Relaxed structures: Mg2C3

In Mg2C3, one Mg atom in 24 was replaced by Zn or Cd. All runs used one cell of 60 atoms, in which the atoms and the lattice relaxed.

Mg2C3 (C2/m), relaxed in HSE06:
{"group": "C2/m", "cell": {"a": 4.783, "b": 4.666, "c": 5.008, "beta": 104.5}, "sites": [["C", "2a", 0, 0, 0], ["C", "4i", 0.1961, 0, 0.2377], ["Mg", "4i", 0.1906, 0.5, 0.3021]]}

Mg2C3 (C2/m), relaxed in r2SCAN+SOC:
{"group": "C2/m", "cell": {"a": 4.774, "b": 4.678, "c": 5.011, "beta": 104.3}, "sites": [["C", "2a", 0, 0, 0], ["C", "4i", 0.1958, 0, 0.2385], ["Mg", "4i", 0.1917, 0.5, 0.3016]]}

Zn substituting for Mg in Mg2C3 (C2/m), 1 in 24, relaxed in HSE06:
60
Lattice="3.6362 6.9743 -4.8714 -3.6362 6.9743 4.8714 9.5945 0 -0.075" pbc="T T T"
C 4.341 6.974 -3.769
C 9.083 6.974 -3.759
Mg 6.624 6.974 -3.469
Mg 11.365 6.974 -3.431
Zn 4.421 6.974 -1.66
Mg 4.248 2.335 -1.491
Mg 9.058 2.32 -1.53
Mg 6.661 4.646 -1.519
Mg 1.865 4.677 -1.464
Mg 9.038 6.974 -1.517
Mg 1.865 9.272 -1.464
Mg 6.661 9.302 -1.519
Mg 4.248 11.614 -1.491
Mg 9.058 11.629 -1.53
C 1.758 2.339 -1.171
C 6.528 2.33 -1.183
C 8.938 4.631 -1.217
C 4.16 4.742 -1.188
C 6.571 6.974 -1.231
C 4.16 9.207 -1.188
C 8.938 9.317 -1.217
C 1.758 11.61 -1.171
C 6.528 11.618 -1.183
C 1.685 6.974 -1.118
C 9.586 4.631 -0.069
C 7.181 6.974 -0.057
C 9.586 9.318 -0.069
C 4.798 0 -0.037
C 2.404 2.343 -0.023
C 7.192 2.318 -0.045
C 4.8 4.691 -0.032
C 2.389 6.974 -0.004
C 4.8 9.257 -0.032
C 2.404 11.605 -0.023
C 7.192 11.631 -0.045
C 3.055 2.343 1.124
C 7.849 2.305 1.098
C 5.445 4.654 1.11
C 7.837 6.974 1.084
C 5.445 9.295 1.11
C 3.055 11.605 1.124
C 7.849 11.644 1.098
C 0.634 4.631 1.156
C 2.997 6.974 1.169
C 0.634 9.317 1.156
Mg 5.338 2.325 1.422
Mg 7.74 4.642 1.403
Mg 0.549 6.974 1.449
Mg 5.272 6.974 1.384
Mg 7.74 9.307 1.403
Mg 5.338 11.624 1.422
Mg 0.544 2.319 1.459
Mg 2.924 4.665 1.453
Mg 2.924 9.284 1.453
Mg 0.544 11.63 1.459
Mg -1.782 6.974 3.392
Mg 3.007 6.974 3.373
C 5.306 6.974 3.64
C 0.496 6.974 3.698
C 5.958 6.974 4.785

Zn substituting for Mg in Mg2C3 (C2/m), 1 in 24, relaxed in PBEsol:
60
Lattice="3.6246 6.9509 -4.8404 -3.6246 6.9509 4.8404 9.6183 0 -0.0338" pbc="T T T"
C 4.354 6.951 -3.739
C 9.105 6.951 -3.708
Mg 6.632 6.951 -3.442
Mg 11.384 6.951 -3.37
Zn 4.441 6.951 -1.652
Mg 4.249 2.331 -1.46
Mg 9.073 2.311 -1.48
Mg 6.667 4.631 -1.479
Mg 9.049 6.951 -1.46
Mg 6.667 9.271 -1.479
Mg 4.249 11.571 -1.46
Mg 9.073 11.591 -1.48
Mg 1.863 4.664 -1.443
Mg 1.863 9.238 -1.443
C 1.744 2.333 -1.161
C 8.938 4.615 -1.172
C 4.153 4.749 -1.167
C 6.557 6.951 -1.2
C 4.153 9.152 -1.167
C 8.938 9.287 -1.172
C 1.744 11.568 -1.161
C 6.52 2.324 -1.148
C 1.663 6.951 -1.098
C 6.52 11.578 -1.148
C 4.811 0 -0.017
C 2.41 2.337 -0.013
C 7.21 2.31 -0.013
C 9.61 4.613 -0.028
C 4.811 4.681 -0.011
C 2.4 6.951 0.005
C 7.19 6.951 -0.027
C 4.811 9.22 -0.011
C 9.61 9.289 -0.028
C 2.41 11.564 -0.013
C 7.21 11.592 -0.013
C 3.084 2.336 1.131
C 7.891 2.296 1.127
C 5.479 4.638 1.129
C 7.882 6.951 1.106
C 5.479 9.264 1.129
C 3.084 11.566 1.131
C 7.891 11.605 1.127
C 0.656 4.612 1.156
C 3.016 6.951 1.183
C 0.656 9.29 1.156
Mg 5.359 2.315 1.435
Mg 7.768 4.626 1.422
Mg 0.562 6.951 1.441
Mg 5.283 6.951 1.385
Mg 7.768 9.275 1.422
Mg 5.359 11.586 1.435
Mg 0.555 2.309 1.45
Mg 2.939 4.649 1.457
Mg 2.939 9.252 1.457
Mg 0.555 11.593 1.45
Mg -1.776 6.951 3.375
Mg 3.028 6.951 3.386
C 0.496 6.951 3.69
C 5.323 6.951 3.652
C 5.993 6.951 4.799

Zn substituting for Mg in Mg2C3 (C2/m), 1 in 24, relaxed in r2SCAN:
60
Lattice="3.6235 6.9906 -4.8645 -3.6235 6.9906 4.8645 9.5841 0 -0.0576" pbc="T T T"
C 8.416 6.991 -4.892
C 4.332 6.991 -3.757
C 9.067 6.991 -3.739
Mg 6.615 6.991 -3.461
Mg 11.354 6.991 -3.412
Zn 4.414 6.991 -1.661
Mg 4.236 2.34 -1.479
Mg 9.04 2.326 -1.51
Mg 1.856 4.689 -1.456
Mg 6.645 4.658 -1.502
Mg 9.021 6.991 -1.494
Mg 1.856 9.292 -1.456
Mg 6.645 9.323 -1.502
Mg 4.236 11.641 -1.479
Mg 9.04 11.656 -1.51
C 1.753 2.345 -1.171
C 6.518 2.336 -1.174
C 8.925 4.644 -1.203
C 4.154 4.755 -1.184
C 6.555 6.991 -1.222
C 4.154 9.226 -1.184
C 8.925 9.338 -1.203
C 1.753 11.636 -1.171
C 6.518 11.645 -1.174
C 1.683 6.991 -1.117
C 9.576 4.642 -0.052
C 9.576 9.339 -0.052
C 2.401 2.349 -0.018
C 7.185 2.323 -0.031
C 4.794 4.701 -0.023
C 2.39 6.991 0
C 7.169 6.991 -0.045
C 4.794 9.28 -0.023
C 2.401 11.632 -0.018
C 7.185 11.658 -0.031
C 3.055 2.349 1.132
C 7.844 2.31 1.115
C 5.441 4.664 1.123
C 7.835 6.991 1.097
C 5.441 9.317 1.123
C 3.055 11.633 1.132
C 7.844 11.671 1.115
C 0.637 4.642 1.161
C 2.993 6.991 1.18
C 0.637 9.339 1.161
Mg 5.34 2.329 1.429
Mg 7.739 4.652 1.412
Mg 0.557 6.991 1.448
Mg 5.269 6.991 1.382
Mg 7.739 9.329 1.412
Mg 5.34 11.652 1.429
Mg 0.552 2.324 1.457
Mg 2.928 4.676 1.454
Mg 2.928 9.305 1.454
Mg 0.552 11.658 1.457
Mg -1.78 6.991 3.39
Mg 3.005 6.991 3.383
C 5.307 6.991 3.647
C 0.501 6.991 3.697
C 5.959 6.991 4.797

Zn substituting for Mg in Mg2C3 (C2/m), 1 in 24, relaxed in r2SCAN+SOC:
60
Lattice="3.6251 6.9878 -4.8763 -3.6251 6.9878 4.8763 9.5763 0 -0.0666" pbc="T T T"
C 4.329 6.988 -3.765
C 9.061 6.988 -3.753
Mg 6.612 6.988 -3.471
Mg 11.347 6.988 -3.426
Zn 4.411 6.988 -1.667
Mg 4.234 2.34 -1.488
Mg 9.034 2.325 -1.523
Mg 1.856 4.688 -1.462
Mg 6.642 4.656 -1.513
Mg 9.016 6.988 -1.509
Mg 1.856 9.288 -1.462
Mg 6.642 9.319 -1.513
Mg 4.234 11.636 -1.488
Mg 9.034 11.651 -1.523
C 1.756 2.344 -1.176
C 6.517 2.335 -1.184
C 8.923 4.642 -1.215
C 4.155 4.755 -1.192
C 6.556 6.988 -1.233
C 4.155 9.221 -1.192
C 8.923 9.334 -1.215
C 1.756 11.631 -1.176
C 6.517 11.641 -1.184
C 1.686 6.988 -1.121
C 9.568 4.64 -0.061
C 7.163 6.988 -0.052
C 9.568 9.335 -0.061
C 4.789 0 -0.033
C 2.4 2.349 -0.02
C 7.179 2.322 -0.038
C 4.79 4.7 -0.028
C 2.387 6.988 -0.001
C 4.79 9.275 -0.028
C 2.4 11.627 -0.02
C 7.179 11.654 -0.038
C 3.048 2.348 1.133
C 7.833 2.309 1.112
C 5.432 4.661 1.122
C 7.821 6.988 1.095
C 5.432 9.314 1.122
C 3.048 11.628 1.133
C 7.833 11.666 1.112
C 0.631 4.64 1.164
C 2.987 6.988 1.181
C 0.631 9.335 1.164
Mg 5.334 2.328 1.429
Mg 7.73 4.65 1.41
Mg 5.265 6.988 1.383
Mg 7.73 9.325 1.41
Mg 5.334 11.647 1.429
Mg 0.55 2.323 1.461
Mg 2.924 4.674 1.456
Mg 0.554 6.988 1.451
Mg 2.924 9.301 1.456
Mg 0.55 11.653 1.461
Mg -1.782 6.988 3.397
Mg 2.999 6.988 3.384
C 5.302 6.988 3.648
C 0.5 6.988 3.7
C 5.951 6.988 4.801

Zn substituting for Mg in Mg2C3 (C2/m), 1 in 24, relaxed in HISS:
60
Lattice="3.6323 6.9567 -4.8737 -3.6323 6.9567 4.8737 9.5586 0 -0.0939" pbc="T T T"
C 4.321 6.957 -3.77
C 9.047 6.957 -3.775
Mg 6.608 6.957 -3.478
Mg 11.327 6.957 -3.445
Zn 4.428 6.957 -1.675
Mg 4.237 2.331 -1.501
Mg 9.029 2.314 -1.55
Mg 6.642 4.635 -1.534
Mg 1.864 4.667 -1.468
Mg 9.01 6.957 -1.538
Mg 1.864 9.246 -1.468
Mg 6.642 9.278 -1.534
Mg 4.237 11.583 -1.501
Mg 9.029 11.599 -1.55
C 1.764 2.334 -1.173
C 6.515 2.325 -1.194
C 8.918 4.618 -1.234
C 4.158 4.736 -1.196
C 6.562 6.957 -1.244
C 4.158 9.178 -1.196
C 8.918 9.295 -1.234
C 1.764 11.58 -1.173
C 6.515 11.589 -1.194
C 1.687 6.957 -1.116
C 7.164 2.311 -0.059
C 9.549 4.618 -0.088
C 7.157 6.957 -0.073
C 9.549 9.296 -0.088
C 7.164 11.602 -0.059
C 4.78 0 -0.047
C 2.395 2.338 -0.027
C 4.782 4.684 -0.042
C 2.375 6.957 -0.006
C 4.782 9.229 -0.042
C 2.395 11.575 -0.027
C 3.032 2.338 1.116
C 7.806 2.298 1.081
C 5.411 4.643 1.098
C 7.794 6.957 1.067
C 5.411 9.27 1.098
C 3.032 11.575 1.116
C 7.806 11.615 1.081
C 0.617 4.618 1.155
C 2.971 6.957 1.163
C 0.617 9.295 1.155
Mg 5.313 2.319 1.413
Mg 7.705 4.629 1.39
Mg 2.906 4.654 1.449
Mg 0.542 6.957 1.45
Mg 5.244 6.957 1.374
Mg 2.906 9.259 1.449
Mg 7.705 9.285 1.39
Mg 5.313 11.594 1.413
Mg 0.536 2.313 1.46
Mg 0.536 11.601 1.46
Mg -1.78 6.957 3.388
Mg 2.99 6.957 3.361
C 5.29 6.957 3.628
C 0.495 6.957 3.694
C 5.929 6.957 4.769

Cd substituting for Mg in Mg2C3 (C2/m), 1 in 24, relaxed in HSE06:
60
Lattice="3.6457 7.0074 -4.8901 -3.6457 7.0074 4.8901 9.6137 0 -0.0749" pbc="T T T"
C 4.402 7.007 -3.885
C 9.102 7.007 -3.778
Mg 6.642 7.007 -3.47
Mg 11.367 7.007 -3.474
Cd 4.325 7.007 -1.593
Mg 4.261 2.329 -1.503
Mg 9.071 2.327 -1.54
Mg 1.857 4.673 -1.479
Mg 6.691 4.664 -1.523
Mg 9.06 7.007 -1.546
Mg 1.857 9.342 -1.479
Mg 6.691 9.351 -1.523
Mg 4.261 11.686 -1.503
Mg 9.071 11.687 -1.54
C 1.756 2.346 -1.162
C 6.557 2.339 -1.192
C 4.158 4.644 -1.179
C 8.973 4.651 -1.227
C 6.68 7.007 -1.231
C 4.158 9.371 -1.179
C 8.973 9.364 -1.227
C 1.756 11.669 -1.162
C 6.557 11.676 -1.192
C 1.687 7.007 -1.13
C 9.605 4.663 -0.071
C 9.605 9.352 -0.071
C 7.211 2.329 -0.048
C 2.407 2.353 -0.015
C 4.811 4.66 -0.029
C 2.367 7.007 0.003
C 7.238 7.007 -0.032
C 4.811 9.355 -0.029
C 2.407 11.662 -0.015
C 7.211 11.686 -0.048
C 7.864 2.316 1.1
C 3.053 2.353 1.135
C 5.46 4.671 1.115
C 7.84 7.007 1.137
C 5.46 9.343 1.115
C 3.053 11.662 1.135
C 7.864 11.698 1.1
C 0.629 4.67 1.159
C 2.996 7.007 1.165
C 0.629 9.345 1.159
Mg 5.347 2.34 1.429
Mg 7.752 4.67 1.426
Mg 5.308 7.007 1.415
Mg 7.752 9.344 1.426
Mg 5.347 11.674 1.429
Mg 0.548 2.357 1.451
Mg 2.928 4.681 1.455
Mg 0.525 7.007 1.471
Mg 2.928 9.334 1.455
Mg 0.548 11.658 1.451
Mg -1.782 7.007 3.449
Mg 3.004 7.007 3.37
C 5.269 7.007 3.633
C 0.509 7.007 3.709
C 5.955 7.007 4.755
C 1.166 7.007 4.851

Cd substituting for Mg in Mg2C3 (C2/m), 1 in 24, relaxed in PBEsol:
60
Lattice="3.6298 6.9886 -4.8464 -3.6298 6.9886 4.8464 9.6433 0 -0.0213" pbc="T T T"
C 4.41 6.989 -3.847
C 9.129 6.989 -3.711
Mg 6.646 6.989 -3.426
Mg 11.388 6.989 -3.396
Cd 4.329 6.989 -1.57
Mg 4.263 2.324 -1.462
Mg 9.089 2.321 -1.475
Mg 6.699 4.652 -1.468
Mg 9.072 6.989 -1.473
Mg 6.699 9.325 -1.468
Mg 4.263 11.653 -1.462
Mg 9.089 11.656 -1.475
Mg 1.852 4.664 -1.449
Mg 1.852 9.313 -1.449
C 8.972 4.64 -1.166
C 6.668 6.989 -1.186
C 8.972 9.337 -1.166
C 1.737 2.342 -1.145
C 6.55 2.333 -1.147
C 4.143 4.645 -1.145
C 1.663 6.989 -1.106
C 4.143 9.332 -1.145
C 1.737 11.635 -1.145
C 6.55 11.645 -1.147
C 2.415 2.348 -0.003
C 7.234 2.321 -0.008
C 4.826 4.649 -0.001
C 9.635 4.649 -0.016
C 2.382 6.989 0.013
C 7.254 6.989 0.009
C 4.826 9.328 -0.001
C 9.635 9.328 -0.016
C 2.415 11.629 -0.003
C 7.234 11.656 -0.008
C 3.088 2.345 1.143
C 7.915 2.309 1.136
C 5.506 4.656 1.136
C 5.506 9.321 1.136
C 3.088 11.632 1.143
C 7.915 11.668 1.136
C 0.659 4.655 1.155
C 3.029 6.989 1.176
C 7.895 6.989 1.169
C 0.659 9.322 1.155
Mg 0.559 2.346 1.439
Mg 5.375 2.331 1.443
Mg 5.329 6.989 1.417
Mg 0.559 11.631 1.439
Mg 5.375 11.646 1.443
Mg 2.948 4.668 1.455
Mg 7.789 4.657 1.451
Mg 0.541 6.989 1.456
Mg 2.948 9.309 1.455
Mg 7.789 9.32 1.451
Mg -1.77 6.989 3.427
Mg 3.031 6.989 3.381
C 5.293 6.989 3.643
C 0.512 6.989 3.698
C 1.199 6.989 4.835
C 5.996 6.989 4.767

Cd substituting for Mg in Mg2C3 (C2/m), 1 in 24, relaxed in r2SCAN:
60
Lattice="3.6304 7.0275 -4.8895 -3.6304 7.0275 4.8895 9.5944 0 -0.0594" pbc="T T T"
C 4.38 7.027 -3.878
C 9.077 7.027 -3.764
Mg 6.624 7.027 -3.464
Mg 11.348 7.027 -3.459
Cd 4.305 7.027 -1.58
Mg 4.244 2.334 -1.494
Mg 9.044 2.333 -1.526
Mg 1.844 4.685 -1.473
Mg 6.669 4.676 -1.51
Mg 9.034 7.027 -1.528
Mg 1.844 9.37 -1.473
Mg 6.669 9.379 -1.51
Mg 4.244 11.721 -1.494
Mg 9.044 11.722 -1.526
C 6.545 2.344 -1.187
C 1.753 2.352 -1.164
C 4.15 4.654 -1.177
C 8.954 4.664 -1.217
C 6.664 7.027 -1.224
C 4.15 9.401 -1.177
C 8.954 9.391 -1.217
C 1.753 11.703 -1.164
C 6.545 11.711 -1.187
C 1.681 7.027 -1.129
C 9.586 4.676 -0.056
C 9.586 9.379 -0.056
C 4.803 0 -0.031
C 7.197 2.334 -0.036
C 2.402 2.359 -0.012
C 4.802 4.67 -0.021
C 2.363 7.027 0.007
C 7.223 7.027 -0.021
C 4.802 9.385 -0.021
C 2.402 11.696 -0.012
C 7.197 11.721 -0.036
C 7.848 2.323 1.119
C 3.046 2.358 1.145
C 5.449 4.683 1.128
C 5.449 9.372 1.128
C 3.046 11.697 1.145
C 7.848 11.732 1.119
C 0.629 4.683 1.164
C 2.992 7.027 1.175
C 7.828 7.027 1.153
C 0.629 9.372 1.164
Mg 5.346 2.346 1.436
Mg 7.745 4.684 1.436
Mg 5.307 7.027 1.415
Mg 7.745 9.371 1.436
Mg 5.346 11.709 1.436
Mg 0.555 2.362 1.452
Mg 2.931 4.694 1.458
Mg 0.533 7.027 1.471
Mg 2.931 9.361 1.458
Mg 0.555 11.692 1.452
Mg 3 7.027 3.38
Mg -1.78 7.027 3.451
C 5.27 7.027 3.636
C 0.516 7.027 3.711
C 5.947 7.027 4.769

Cd substituting for Mg in Mg2C3 (C2/m), 1 in 24, relaxed in r2SCAN+SOC:
60
Lattice="3.6309 7.0277 -4.8895 -3.6309 7.0277 4.8895 9.5945 0 -0.0602" pbc="T T T"
C 4.383 7.028 -3.879
C 9.079 7.028 -3.765
Mg 6.626 7.028 -3.465
Mg 11.349 7.028 -3.461
Cd 4.307 7.028 -1.581
Mg 4.245 2.334 -1.494
Mg 9.044 2.334 -1.526
Mg 1.844 4.685 -1.473
Mg 6.67 4.676 -1.512
Mg 9.036 7.028 -1.53
Mg 1.844 9.37 -1.473
Mg 6.67 9.379 -1.512
Mg 4.245 11.721 -1.494
Mg 9.044 11.721 -1.526
C 6.546 2.345 -1.188
C 1.751 2.352 -1.163
C 4.15 4.654 -1.178
C 8.954 4.666 -1.218
C 6.665 7.028 -1.225
C 4.15 9.401 -1.178
C 8.954 9.39 -1.218
C 1.751 11.703 -1.163
C 6.546 11.711 -1.188
C 1.683 7.028 -1.13
C 9.585 4.676 -0.056
C 9.585 9.379 -0.056
C 4.803 0 -0.031
C 7.197 2.335 -0.037
C 2.402 2.36 -0.011
C 4.802 4.671 -0.022
C 2.363 7.028 0.007
C 7.222 7.028 -0.021
C 4.802 9.385 -0.022
C 2.402 11.696 -0.011
C 7.197 11.721 -0.037
C 7.848 2.323 1.118
C 3.048 2.359 1.145
C 5.449 4.684 1.128
C 5.449 9.371 1.128
C 3.048 11.697 1.145
C 7.848 11.732 1.118
C 0.628 4.683 1.165
C 2.99 7.028 1.174
C 7.826 7.028 1.153
C 0.628 9.372 1.165
Mg 5.346 2.346 1.435
Mg 7.745 4.684 1.437
Mg 5.307 7.028 1.414
Mg 7.745 9.371 1.437
Mg 5.346 11.709 1.435
Mg 0.555 2.363 1.451
Mg 2.931 4.695 1.457
Mg 0.531 7.028 1.471
Mg 2.931 9.361 1.457
Mg 0.555 11.693 1.451
Mg 3 7.028 3.38
Mg -1.781 7.028 3.452
C 5.268 7.028 3.637
C 0.514 7.028 3.712
C 5.947 7.028 4.768
